Relaxed surfaces of NiIr (R-3m)

Miller indices refer to the conventional cell with roughly a = 2.7 Å, c = 12.3 Å. A slab's termination, or an adsorbate's site, needn't be the most stable one. Unless it was free, the lattice is the bulk crystal's, which may come from another functional.

A (01-12) slab (7 Ir and 7 Ni atoms, net moment 8.7 μB), relaxed in r2SCAN:
14
Lattice="2.6513 0 0 0 4.4526 0 0 0 27.257" pbc="T T F"
Ir 0 1.426 7.199
Ni 1.326 3.621 7.21
Ir 1.326 0.642 9.309
Ni 0 2.861 9.336
Ni 1.326 2.076 11.481
Ir 0 4.305 11.464
Ni 0 1.295 13.628
Ir 1.326 3.522 13.628
Ni 1.326 0.515 15.776
Ir 0 2.738 15.793
Ir 1.326 1.949 17.948
Ni 0 4.182 17.921
Ni 1.326 3.422 20.047
Ir 0 1.165 20.058

A (0001) slab (4 Ir and 4 Ni atoms, net moment 5.4 μB), relaxed in r2SCAN with the first 4 atoms held:
8
Lattice="2.6513 0 0 -1.3257 2.2961 0 0 0 28.9544" pbc="T T F"
Ir 0 1.531 11.341
Ni 0 0 13.432
Ir 1.326 0.765 15.523
Ni 0 1.531 17.613
Ir 0 0 7.205
Ni 1.326 0.765 9.239
Ir 0 0 19.708
Ni 1.326 0.765 21.779

A (02-21) slab (18 Ir and 18 Ni atoms, net moment 22.3 μB), relaxed in r2SCAN:
36
Lattice="2.6513 0 0 0 16.7949 0 0 0 24.6095" pbc="T T F"
Ni 0 16.701 7.446
Ir 0 6.112 7.797
Ir 1.326 14.595 7.788
Ni 1.326 4.047 8.389
Ni 0 12.432 8.364
Ir 0 1.949 8.841
Ir 1.326 10.336 8.95
Ni 0 8.189 9.405
Ni 1.326 16.555 9.502
Ir 1.326 6.066 10.015
Ir 0 14.385 10.028
Ni 0 3.896 10.633
Ni 1.326 12.255 10.62
Ir 1.326 1.736 11.113
Ir 0 10.09 11.192
Ni 0 16.374 11.726
Ni 1.326 7.966 11.756
Ir 0 5.827 12.305
Ir 1.326 14.225 12.305
Ni 1.326 3.688 12.854
Ni 0 12.075 12.884
Ir 0 1.565 13.417
Ir 1.326 9.919 13.496
Ni 0 7.758 13.976
Ni 1.326 16.194 13.989
Ir 1.326 5.588 14.595
Ir 0 14.065 14.582
Ni 1.326 11.894 15.108
Ni 0 3.465 15.205
Ir 1.326 1.319 15.659
Ir 0 9.705 15.769
Ni 1.326 7.608 16.22
Ni 0 16.017 16.245
Ir 0 5.543 16.813
Ir 1.326 13.854 16.821
Ni 0 11.748 17.163

A (01-15) slab (14 Ir and 14 Ni atoms, net moment 19 μB), relaxed in r2SCAN:
28
Lattice="2.6513 0 0 0 11.3363 0 0 0 26.1765" pbc="T T F"
Ni 0 11.233 7.348
Ir 1.326 1.995 8.038
Ir 0 7.824 8.091
Ni 0 4.014 8.873
Ni 1.326 9.756 8.872
Ir 1.326 6.151 9.563
Ir 0 0.502 9.733
Ni 1.326 2.555 10.555
Ni 0 8.206 10.559
Ir 0 4.631 11.363
Ir 1.326 10.307 11.425
Ni 1.326 6.68 12.208
Ni 0 1.012 12.29
Ir 1.326 3.076 13.088
Ir 0 8.745 13.088
Ni 0 5.141 13.886
Ni 1.326 10.809 13.969
Ir 0 1.522 14.813
Ir 1.326 7.182 14.751
Ni 1.326 3.597 15.622
Ni 0 9.283 15.618
Ir 0 5.651 16.444
Ir 1.326 0.002 16.613
Ni 0 2.139 17.304
Ni 1.326 7.733 17.304
Ir 1.326 4.158 18.139
Ir 0 9.665 18.085
Ni 0 6.256 18.829
